Relaxed structures: Pnma PtSi(100) on R-3m Ti5Al2C3(0001)

3 cells of PtSi(100) on 8 of Ti5Al2C3(0001), with [001] along [1-210]; the film is strained by +3.2% and −2.0% in the plane and −0.3% along its normal. The learned potential PET-MAD placed the film on the substrate, for up to three pairs of terminations. DFT then relaxed up to 6 Å on each side of the interface, with the rest of the substrate held and the rest of the film rigid, and the same atoms of each slab alone.

The interface (16 Al, 24 C, 30 Pt, 30 Si and 40 Ti atoms), relaxed in r2SCAN+rVV10:
140
Lattice="6.1219 0 0 0 10.6034 0 0 0 43.2" pbc="T T F"
Al 1.536 0.882 7.399
Al 4.597 0.882 7.399
Al 0.005 3.532 7.399
Al 3.066 3.532 7.399
Al 1.536 6.183 7.399
Al 4.597 6.183 7.399
Al 0.005 8.834 7.399
Al 3.066 8.834 7.399
Ti 0.001 -0.001 9.628
Ti 3.062 -0.001 9.628
Ti 1.531 2.65 9.628
Ti 4.592 2.65 9.628
Ti 0.001 5.301 9.628
Ti 3.062 5.301 9.628
Ti 1.531 7.952 9.628
Ti 4.592 7.952 9.628
C 0.001 1.766 10.789
C 3.062 1.766 10.789
C 1.531 4.417 10.789
C 4.592 4.417 10.789
C 0.001 7.068 10.789
C 3.062 7.068 10.789
C 1.531 9.719 10.789
C 4.592 9.719 10.789
Ti 1.531 0.883 11.932
Ti 4.592 0.883 11.932
Ti 0.001 3.534 11.932
Ti 3.062 3.534 11.932
Ti 1.531 6.185 11.932
Ti 4.592 6.185 11.932
Ti 0.001 8.835 11.932
Ti 3.062 8.835 11.932
Al 0 0 14.181
Al 3.061 0 14.181
Al 1.53 2.651 14.181
Al 4.591 2.651 14.181
Al 0 5.302 14.181
Al 3.061 5.302 14.181
Al 1.53 7.953 14.181
Al 4.591 7.953 14.181
Ti 1.53 0.884 16.464
Ti 4.591 0.884 16.464
Ti 0 3.534 16.464
Ti 3.061 3.534 16.464
Ti 1.53 6.185 16.464
Ti 4.591 6.185 16.464
Ti 0 8.836 16.464
Ti 3.061 8.836 16.464
C 3.06 1.766 17.54
C 6.12 1.765 17.532
C 1.529 4.422 17.535
C 4.588 4.423 17.532
C 0.002 7.077 17.539
C 3.062 7.076 17.547
C 1.535 9.724 17.547
C 4.594 9.724 17.545
Ti 1.53 2.64 18.822
Ti 4.58 2.647 18.814
Ti 3.055 5.314 18.826
Ti 6.119 5.314 18.803
Ti 4.591 7.961 18.836
Ti 0.016 10.601 18.828
Ti 3.059 -0.001 18.855
Ti 1.544 7.963 18.855
C 6.1 3.567 20.047
C 1.543 0.874 20.143
C 4.597 0.906 20.119
C 3.031 3.502 20.119
C 4.579 6.203 20.104
C 0.031 8.831 20.098
C 1.566 6.181 20.151
C 3.05 8.842 20.186
Ti 0.014 1.822 21.13
Ti 1.499 4.413 21.144
Ti 4.551 4.421 21.106
Ti 0.008 7.032 21.159
Ti 4.643 9.731 21.165
Ti 3.065 1.765 21.258
Ti 3.091 7.087 21.287
Ti 1.513 9.729 21.295
Si 5.66 0.587 23.125
Si 5.894 4.527 23.084
Si 5.558 8.286 23.148
Pt 1.85 1.045 23.709
Pt 4.401 2.676 23.66
Pt 4.325 6.267 23.713
Pt 1.796 7.963 23.721
Pt 2.005 4.483 23.842
Pt 3.948 9.799 23.907
Si 0.574 2.745 24.754
Si 0.57 6.224 24.788
Si 0.678 9.801 24.914
Si 3.569 1.01 25.518
Si 3.686 4.476 25.524
Si 3.561 7.97 25.505
Pt 5.029 2.715 26.53
Pt 1.288 0.965 26.615
Pt 1.307 4.489 26.644
Pt 5.02 6.249 26.564
Pt 1.286 8.01 26.619
Pt 4.982 9.785 26.595
Si 2.685 2.726 27.584
Si 2.68 6.252 27.586
Si 2.66 9.793 27.592
Si 5.715 0.951 28.36
Si 5.715 4.485 28.36
Si 5.715 8.02 28.36
Pt 4.322 2.73 29.342
Pt 4.322 6.264 29.342
Pt 4.322 9.799 29.342
Pt 1.931 0.958 29.399
Pt 1.931 4.492 29.399
Pt 1.931 8.027 29.399
Si 0.54 2.732 30.377
Si 0.54 6.266 30.377
Si 0.54 9.801 30.377
Si 3.556 0.962 31.209
Si 3.556 4.496 31.209
Si 3.556 8.031 31.209
Pt 4.959 2.733 32.091
Pt 4.959 6.267 32.091
Pt 4.959 9.802 32.091
Pt 1.234 0.967 32.176
Pt 1.234 4.501 32.176
Pt 1.234 8.036 32.176
Si 2.631 2.732 33.281
Si 2.631 6.266 33.281
Si 2.631 9.801 33.281
Si 5.733 0.959 34.033
Si 5.733 4.493 34.033
Si 5.733 8.027 34.033
Pt 4.433 2.725 34.898
Pt 4.433 6.259 34.898
Pt 4.433 9.794 34.898
Pt 1.891 0.957 35.013
Pt 1.891 4.492 35.013
Pt 1.891 8.026 35.013
Si 0.536 2.725 35.855
Si 0.536 6.259 35.855
Si 0.536 9.794 35.855

The strained slab of Pnma PtSi(100) alone (30 Pt and 30 Si atoms), relaxed in r2SCAN+rVV10:
60
Lattice="6.1219 0 0 0 10.6034 0 0 0 26.88" pbc="T T F"
Si 5.772 0.971 6.917
Si 5.773 4.505 6.917
Si 5.773 8.04 6.917
Pt 4.409 2.738 7.773
Pt 4.408 6.272 7.773
Pt 4.409 9.807 7.773
Pt 1.839 4.505 7.95
Pt 1.839 8.039 7.95
Pt 1.839 0.97 7.95
Si 0.552 2.738 8.78
Si 0.552 6.272 8.78
Si 0.552 9.806 8.78
Si 3.7 0.97 9.51
Si 3.7 4.504 9.51
Si 3.7 8.039 9.51
Pt 5.111 2.736 10.642
Pt 5.111 6.271 10.642
Pt 5.111 9.805 10.642
Pt 1.367 0.97 10.748
Pt 1.367 4.505 10.748
Pt 1.367 8.039 10.748
Si 2.767 2.739 11.592
Si 2.767 6.273 11.592
Si 2.767 9.808 11.592
Si 5.765 0.967 12.428
Si 5.765 4.502 12.428
Si 5.765 8.036 12.428
Pt 4.372 2.746 13.409
Pt 4.372 6.28 13.409
Pt 4.372 9.815 13.409
Pt 1.982 0.974 13.467
Pt 1.982 4.508 13.467
Pt 1.982 8.043 13.467
Si 0.59 2.748 14.444
Si 0.59 6.283 14.444
Si 0.59 9.817 14.444
Si 3.606 0.978 15.276
Si 3.606 4.513 15.276
Si 3.606 8.047 15.276
Pt 1.284 0.983 16.243
Pt 5.009 2.749 16.158
Pt 1.284 4.517 16.243
Pt 5.009 6.284 16.158
Pt 1.284 8.052 16.243
Pt 5.009 9.818 16.158
Si 2.681 2.748 17.349
Si 2.681 6.283 17.349
Si 2.681 9.817 17.349
Si 5.783 0.975 18.1
Si 5.783 4.509 18.1
Si 5.783 8.044 18.1
Pt 4.483 2.741 18.965
Pt 4.483 6.276 18.965
Pt 4.483 9.81 18.965
Pt 1.942 0.973 19.08
Pt 1.942 4.508 19.08
Pt 1.942 8.043 19.08
Si 0.586 2.741 19.922
Si 0.586 6.276 19.922
Si 0.586 9.81 19.922
